Relaxed crystal structures

SbTeSe (C2/m), relaxed in r2SCAN+rVV10:
{"group": "C2/m", "cell": {"a": 14.291, "b": 4.193, "c": 6.752, "beta": 114.73}, "sites": [["Sb", "4i", 0.2296, 0, 0.2393], ["Te", "4i", 0.418, 0, 0.0622], ["Se", "4i", 0.1348, 0, 0.4888]]}

RuIr3Sb3Te2S3 (R3), relaxed in r2SCAN+rVV10:
{"group": "R3", "cell": {"a": 8.742, "c": 10.603}, "sites": [["Ru", "3a", 0, 0, 0.982], ["Ir", "9b", 0.1767, 0.8437, 0.3309], ["Te", "3a", 0, 0, 0.3693], ["Te", "3a", 0, 0, 0.6272], ["Sb", "9b", 0.7567, 1.0071, 0.1173], ["S", "9b", 0.2417, 0.9886, 0.8676]]}

Ir3OsSb3Te2S3 (R3), relaxed in r2SCAN+rVV10:
{"group": "R3", "cell": {"a": 8.739, "c": 10.618}, "sites": [["Os", "3a", 0, 0, 0.982], ["Ir", "9b", 0.1776, 0.8442, 0.3308], ["Te", "3a", 0, 0, 0.3686], ["Te", "3a", 0, 0, 0.6264], ["Sb", "9b", 0.7552, 0.0062, 0.1175], ["S", "9b", 0.2391, 0.9883, 0.8675]]}

Ir3OsSb3Te2S3 (P21), relaxed in r2SCAN+rVV10:
{"group": "P2_1", "cell": {"a": 12.3, "b": 6.167, "c": 6.171, "beta": 89.61}, "sites": [["Os", "2a", 0.9947, 0.995, 0.7518], ["Te", "2a", 0.069, 0.8727, 0.1199], ["Te", "2a", 0.0633, 0.6233, 0.6241], ["Ir", "2a", 0.2531, 0.5026, 0.7665], ["Ir", "2a", 0.2599, 0.0047, 0.2452], ["Ir", "2a", 0.494, 0.9763, 0.7405], ["Sb", "2a", 0.3153, 0.6134, 0.3738], ["Sb", "2a", 0.1929, 0.1193, 0.6354], ["Sb", "2a", 0.4432, 0.364, 0.8739], ["S", "2a", 0.1939, 0.381, 0.1362], ["S", "2a", 0.3122, 0.8748, 0.8684], ["S", "2a", 0.4408, 0.105, 0.3671]]}

OsTe2 (Pa-3), relaxed in r2SCAN+rVV10:
{"group": "Pa-3", "cell": {"a": 6.422}, "sites": [["Os", "4a", 0, 0, 0], ["Te", "8c", 0.3727, 0.3727, 0.3727]]}

OsPt3Sb3As3Te2 (P21), relaxed in r2SCAN+rVV10:
{"group": "P2_1", "cell": {"a": 12.569, "b": 6.298, "c": 6.301, "beta": 89.93}, "sites": [["Os", "2a", 0.9955, 0.996, 0.7515], ["Te", "2a", 0.0642, 0.8697, 0.118], ["Te", "2a", 0.0608, 0.6266, 0.6214], ["Pt", "2a", 0.2519, 0.5037, 0.7655], ["Pt", "2a", 0.2567, 0.0073, 0.2462], ["Pt", "2a", 0.4955, 0.9857, 0.7412], ["Sb", "2a", 0.3126, 0.6161, 0.3723], ["Sb", "2a", 0.1915, 0.1185, 0.6387], ["Sb", "2a", 0.4426, 0.3738, 0.8713], ["As", "2a", 0.1893, 0.3778, 0.1354], ["As", "2a", 0.3128, 0.8758, 0.8747], ["As", "2a", 0.4391, 0.1159, 0.3719]]}

OsPt2Sb2As2Te2 (Pbca), relaxed in r2SCAN+rVV10:
{"group": "Pbca", "cell": {"a": 6.323, "b": 6.322, "c": 18.894}, "sites": [["Os", "4a", 0, 0, 0], ["Te", "8c", 0.8707, 0.3696, 0.042], ["Pt", "8c", 0.5072, 0.9987, 0.1727], ["Sb", "8c", 0.1186, 0.8858, 0.1298], ["As", "8c", 0.8781, 0.123, 0.2097]]}

RuPt2Sb2As2Te2 (Pbca), relaxed in r2SCAN+rVV10:
{"group": "Pbca", "cell": {"a": 6.315, "b": 6.315, "c": 18.887}, "sites": [["Ru", "4a", 0, 0, 0], ["Te", "8c", 0.8703, 0.3692, 0.0418], ["Pt", "8c", 0.5071, 0.9978, 0.1727], ["Sb", "8c", 0.1183, 0.8847, 0.1294], ["As", "8c", 0.8782, 0.1223, 0.2098]]}

FePt3Sb3As3Te2 (P21), relaxed in r2SCAN+rVV10:
{"group": "P2_1", "cell": {"a": 12.486, "b": 6.236, "c": 6.249, "beta": 90.04}, "sites": [["Fe", "2a", 0, 0.999, 0.7499], ["Te", "2a", 0.0585, 0.8643, 0.1139], ["Te", "2a", 0.0563, 0.6341, 0.6132], ["Pt", "2a", 0.2441, 0.4862, 0.7625], ["Pt", "2a", 0.2485, 0.0087, 0.2642], ["Pt", "2a", 0.4995, 0.9868, 0.7392], ["Sb", "2a", 0.3068, 0.6111, 0.3747], ["Sb", "2a", 0.3054, 0.8805, 0.8724], ["Sb", "2a", 0.4406, 0.3739, 0.869], ["As", "2a", 0.1801, 0.3762, 0.139], ["As", "2a", 0.1801, 0.1188, 0.6376], ["As", "2a", 0.4365, 0.1153, 0.3745]]}

OsPt3Sb3As3Te2 (R3), relaxed in r2SCAN+rVV10:
{"group": "R3", "cell": {"a": 8.925, "c": 10.925}, "sites": [["Os", "3a", 0, 0, 0.988], ["Pt", "9b", 0.1757, 0.8427, 0.3368], ["Te", "3a", 0, 0, 0.3755], ["Te", "3a", 0, 0, 0.6349], ["Sb", "9b", 0.7612, 0.0087, 0.1237], ["As", "9b", 0.2382, 0.9926, 0.8781]]}

OsPt3Sb3As3Te2 (P1), relaxed in r2SCAN+rVV10:
{"group": "P1", "cell": {"a": 6.301, "b": 6.31, "c": 6.291, "alpha": 90.05, "beta": 90.05, "gamma": 89.57}, "sites": [["Pt", "1a", 0.99, 0.99, 0.99], ["Os", "1a", 0.5113, 0.0011, 0.4915], ["Pt", "1a", 0.0008, 0.4925, 0.5093], ["Pt", "1a", 0.4925, 0.5109, 0.0003], ["Te", "1a", 0.3787, 0.3658, 0.3749], ["Te", "1a", 0.6262, 0.6372, 0.6264], ["Sb", "1a", 0.88, 0.3768, 0.1143], ["Sb", "1a", 0.3791, 0.1117, 0.8736], ["Sb", "1a", 0.1231, 0.8817, 0.381], ["As", "1a", 0.1188, 0.6245, 0.8793], ["As", "1a", 0.6214, 0.8853, 0.1268], ["As", "1a", 0.8716, 0.1162, 0.6168]]}

OsPt2Sb2As2Te2 (Pca21), relaxed in r2SCAN+rVV10:
{"group": "Pca2_1", "cell": {"a": 6.316, "b": 18.894, "c": 6.317}, "sites": [["Te", "4a", 0.8721, 0.0425, 0.371], ["Os", "4a", 0.0004, 0.0857, -0.0012], ["Te", "4a", 0.1276, 0.1285, 0.6279], ["Sb", "4a", 0.8821, 0.215, 0.111], ["Pt", "4a", 0.4936, 0.2585, -0.0019], ["As", "4a", 0.1226, 0.2952, 0.8742], ["As", "4a", 0.6225, 0.3768, 0.8759], ["Pt", "4a", 0.9913, 0.4138, 0.0024], ["Sb", "4a", 0.3807, 0.4552, 0.1181]]}

PtIr6Sb6Te4S6 (P1), relaxed in r2SCAN+rVV10:
{"group": "P1", "cell": {"a": 12.463, "b": 6.139, "c": 6.136, "alpha": 90.33, "beta": 90.59, "gamma": 90.58}, "sites": [["Pt", "1a", 0.0007, -0.0009, 0.7512], ["Te", "1a", 0.0739, 0.8624, 0.1332], ["Te", "1a", 0.937, 0.1342, 0.3649], ["Te", "1a", 0.0618, 0.6158, 0.608], ["Te", "1a", 0.9315, 0.3824, 0.8899], ["Ir", "1a", 0.2545, 0.5099, 0.7599], ["Ir", "1a", 0.2643, 0.0122, 0.2376], ["Ir", "1a", 0.7392, 0.4838, 0.7397], ["Ir", "1a", 0.7443, 0.9785, 0.269], ["Ir", "1a", 0.4994, 0.9825, 0.74], ["Ir", "1a", 0.501, 0.4793, 0.2663], ["Sb", "1a", 0.3124, 0.618, 0.3662], ["Sb", "1a", 0.6904, 0.3662, 0.1411], ["Sb", "1a", 0.2011, 0.124, 0.626], ["Sb", "1a", 0.8003, 0.8684, 0.8749], ["Sb", "1a", 0.443, 0.3702, 0.8722], ["Sb", "1a", 0.5549, 0.8627, 0.1344], ["S", "1a", 0.2039, 0.3774, 0.12], ["S", "1a", 0.797, 0.611, 0.3863], ["S", "1a", 0.3197, 0.8813, 0.8627], ["S", "1a", 0.6808, 0.0992, 0.6326], ["S", "1a", 0.4433, 0.1118, 0.3682], ["S", "1a", 0.5593, 0.5992, 0.6315]]}

OsPt2Sb2As2Te2 (P21), relaxed in r2SCAN+rVV10:
{"group": "P2_1", "cell": {"a": 18.905, "b": 6.315, "c": 6.312, "beta": 90.06}, "sites": [["Te", "2a", 0.0415, 0.371, 0.8726], ["Te", "2a", 0.0428, 0.8719, 0.6281], ["Os", "2a", 0.0878, 1.0004, -0.0003], ["Os", "2a", 0.0847, 0.4991, 0.5004], ["Te", "2a", 0.1267, 0.6267, 0.129], ["Te", "2a", 0.1289, 0.1289, 0.3754], ["As", "2a", 0.2102, 0.1106, 0.8832], ["Sb", "2a", 0.2931, 0.874, 0.12], ["Sb", "2a", 0.2135, 0.608, 0.6224], ["As", "2a", 0.2938, 0.371, 0.3803], ["Pt", "2a", 0.2564, -0.0007, 0.5119], ["Pt", "2a", 0.253, 0.4806, 0.0074], ["As", "2a", 0.3776, 0.8727, 0.6206], ["Sb", "2a", 0.4565, 0.1147, 0.3788], ["Sb", "2a", 0.3796, 0.3729, 0.8784], ["As", "2a", 0.4573, 0.6154, 0.1217], ["Pt", "2a", 0.4206, 0.9856, 0.99], ["Pt", "2a", 0.415, 0.5029, 0.4909]]}
